Relaxed point defects in Pt2Ga3Ge (Pn-3m)

Each is one defect in a periodic cell, named by the atoms that it adds and removes. Nearby atoms may have rearranged, and its site needn't be the most stable one. Unless it was free, the lattice is the bulk crystal's, which may come from another functional.

One interstitial H atom (Ga24Ge8HPt16), relaxed in r2SCAN with the lattice free:
49
Lattice="5.9683 5.9685 5.9698 -5.9484 5.9604 -5.982 -5.9606 5.9484 5.9818" pbc="T T T"
Ge -3.227 8.655 -2.739
Pt -4.423 4.451 -1.538
Pt -7.431 7.459 -1.538
Pt -4.464 10.437 -1.488
Ge -5.837 6.045 -0.113
Ga -2.954 5.943 -0.018
Ga -5.939 8.928 -0.018
Ga -2.934 8.949 0.034
Ga -8.919 11.894 -0.012
Ge -5.944 11.91 -0.005
Ga -2.956 11.91 -0.016
Pt -1.494 4.459 1.476
Pt -4.419 7.463 1.478
Pt -7.423 10.389 1.476
Pt -1.461 10.422 1.492
Pt -10.445 13.346 1.461
Pt -4.46 13.394 1.473
Ga -0.038 2.986 2.956
Ga -2.971 5.945 2.985
Ga 0.017 5.944 2.973
Ga -5.908 5.975 2.983
Ga -5.938 8.912 2.985
Ge -2.951 8.931 2.993
Ga 0.029 8.915 2.974
Ga -8.896 11.844 2.955
Ga -5.939 11.899 2.973
Ga -2.968 11.911 2.974
Ga 0.022 11.905 2.964
Pt -1.47 7.423 4.481
Pt -4.46 10.412 4.481
Pt -7.406 13.367 4.494
Pt -4.453 16.378 4.47
Ga -2.974 8.908 5.938
Ga 0.058 8.917 5.915
Ga -2.966 11.94 5.915
Ge -5.947 17.844 5.947
Ga -5.949 8.912 5.97
Ga 2.998 8.92 5.956
Ge -5.932 11.887 5.977
Ga -5.932 14.875 5.966
Ga -2.962 14.88 5.956
Pt -1.301 10.581 7.286
Pt -4.449 13.371 7.455
H -2.332 9.55 8.12
Ge 2.973 8.935 8.941
Ge -2.948 14.856 8.941
Ga 0.018 8.932 8.951
Ga -2.95 11.9 8.951
Pt -1.465 13.377 10.452
